Relaxed structures: Pmn21 Cu2ZnSiS4(010) on I41/amd ThSiO4(100)

1 cell of Cu2ZnSiS4(010) on 1 of ThSiO4(100), with [001] along [001]; the film is strained by +3.8% and −2.2% in the plane and −0.3% along its normal. The learned potential PET-MAD placed the film on the substrate, for up to three pairs of terminations. DFT then relaxed up to 6 Å on each side of the interface, with the rest of the substrate held and the rest of the film rigid, and the same atoms of each slab alone.

The interface (12 Cu, 48 O, 24 S, 18 Si, 12 Th and 6 Zn atoms), relaxed in r2SCAN+rVV10:
120
Lattice="6.3307 0 0 0 7.1245 0 0 0 53.76" pbc="T T F"
O 5.184 3.557 7.404
O 5.887 7.122 7.401
O 3.647 1.237 8.502
O 1.098 2.316 8.499
Si 0.012 3.557 8.515
O 1.097 4.799 8.496
O 3.648 5.877 8.497
Si 4.732 7.12 8.516
Th 3.281 3.558 8.597
Th 1.461 7.118 8.598
O 5.36 3.561 9.872
O 5.721 7.122 9.869
O 2.652 3.563 10.852
O 2.095 7.12 10.853
O 4.195 1.256 12.122
O 0.554 2.298 12.122
Si 1.593 3.56 12.108
Th 4.765 3.557 12.124
O 0.553 4.82 12.125
O 4.195 5.859 12.123
Si 3.154 7.119 12.107
Th 6.312 7.122 12.123
O 2.121 0 13.373
O 2.627 3.562 13.373
O 5.792 0 14.415
O 5.287 3.562 14.415
Th 1.583 0 15.675
Si 4.748 0 15.675
O 3.704 1.261 15.675
O 1.044 2.302 15.675
Si 0 3.562 15.675
Th 3.165 3.562 15.675
O 1.044 4.823 15.675
O 3.704 5.864 15.675
O 5.792 0 16.936
O 5.287 3.562 16.936
O 2.121 0 17.977
O 2.627 3.562 17.977
Th 0 0 19.237
Si 3.165 0 19.237
O 4.21 1.261 19.237
O 0.539 2.302 19.237
Si 1.583 3.562 19.237
Th 4.748 3.562 19.237
O 0.539 4.823 19.237
O 4.21 5.864 19.237
O 2.121 0 20.498
O 2.627 3.562 20.498
O 5.792 0 21.539
O 5.287 3.562 21.539
O 3.714 1.259 22.799
O 1.032 2.301 22.807
Th 3.158 3.562 22.791
Si 6.316 3.56 22.815
O 1.031 4.821 22.809
O 3.714 5.863 22.796
Th 1.592 7.123 22.79
Si 4.758 7.123 22.807
O 5.261 3.558 24.073
O 5.81 7.122 24.066
O 2.594 3.565 25.071
O 2.181 7.112 25.061
O 0.496 2.297 26.326
Si 1.543 3.558 26.338
O 4.256 1.243 26.378
Th 4.66 3.548 26.376
O 0.475 4.802 26.358
O 4.272 5.86 26.372
Th 0.086 7.119 26.35
Si 3.208 7.106 26.352
O 2.114 7.082 27.531
O 2.606 3.571 27.558
S 5.83 3.452 29.301
S 5.832 0.02 29.373
Cu 1.77 3.515 29.435
Cu 1.78 7.082 29.525
S 2.917 1.749 30.34
Si 5.058 1.751 30.389
S 2.668 5.287 30.547
Zn 5.024 5.278 30.555
Zn 1.878 1.743 32.414
S 5.836 1.756 32.379
Si 1.913 5.303 32.546
S 6.08 5.307 32.618
Cu 4.963 3.519 33.562
S 2.678 3.6 33.61
S 2.68 7.011 33.605
Cu 4.968 7.104 33.554
S 5.842 0.04 35.69
Cu 1.799 3.539 35.732
S 5.842 3.45 35.693
Cu 1.804 7.074 35.732
S 2.906 1.745 36.682
Si 5.065 1.745 36.743
S 2.659 5.307 36.916
Zn 5.036 5.308 36.882
S 5.825 1.745 38.741
Zn 1.871 1.745 38.775
Si 1.9 5.307 38.914
S 6.072 5.307 38.974
Cu 4.968 3.515 39.924
Cu 4.966 7.099 39.923
S 2.677 3.603 39.965
S 2.678 7.011 39.965
S 5.843 0.028 42.049
S 5.843 3.467 42.051
Cu 1.801 3.552 42.098
Cu 1.802 7.066 42.096
S 2.909 1.745 43.016
Si 5.065 1.747 43.074
S 2.652 5.31 43.287
Zn 5.032 5.309 43.282
S 5.863 1.744 45.061
Zn 1.955 1.749 45.153
Si 1.934 5.308 45.323
S 6.084 5.307 45.414
Cu 4.728 3.551 45.724
Cu 4.729 7.059 45.727
S 2.634 3.604 46.391
S 2.633 7.014 46.387

The strained slab of Pmn21 Cu2ZnSiS4(010) alone (12 Cu, 24 S, 6 Si and 6 Zn atoms), relaxed in r2SCAN+rVV10:
48
Lattice="6.3307 0 0 0 7.1245 0 0 0 30.24" pbc="T T F"
S 5.83 0.028 6.562
S 5.829 3.447 6.561
Cu 1.61 3.49 7.189
Cu 1.61 7.108 7.19
S 2.945 1.737 7.54
Si 5.136 1.738 7.631
Zn 5.137 5.3 7.792
S 2.725 5.299 7.871
Zn 1.881 1.738 9.662
S 5.835 1.738 9.668
Si 1.927 5.299 9.867
S 6.1 5.299 9.922
Cu 4.986 7.096 10.849
Cu 4.986 3.503 10.851
S 2.699 3.578 10.895
S 2.7 7.021 10.895
S 5.868 0.032 12.982
S 5.867 3.441 12.984
Cu 1.825 3.53 13.024
Cu 1.829 7.066 13.024
S 2.932 1.736 13.974
Si 5.091 1.736 14.034
S 2.685 5.298 14.207
Zn 5.061 5.299 14.174
S 5.85 1.736 16.033
Zn 1.896 1.736 16.067
Si 1.925 5.298 16.206
S 6.098 5.299 16.265
Cu 4.994 3.506 17.216
Cu 4.992 7.09 17.214
S 2.703 3.595 17.257
S 2.703 7.002 17.257
S 5.868 0.02 19.34
S 5.869 3.458 19.343
Cu 1.827 3.543 19.39
Cu 1.827 7.058 19.388
S 2.935 1.737 20.308
Si 5.09 1.738 20.365
S 2.678 5.302 20.579
Zn 5.058 5.301 20.573
Zn 1.98 1.74 22.444
S 5.888 1.736 22.353
Si 1.959 5.3 22.614
S 6.109 5.298 22.705
Cu 4.754 3.542 23.015
Cu 4.755 7.051 23.018
S 2.66 3.596 23.682
S 2.659 7.005 23.679
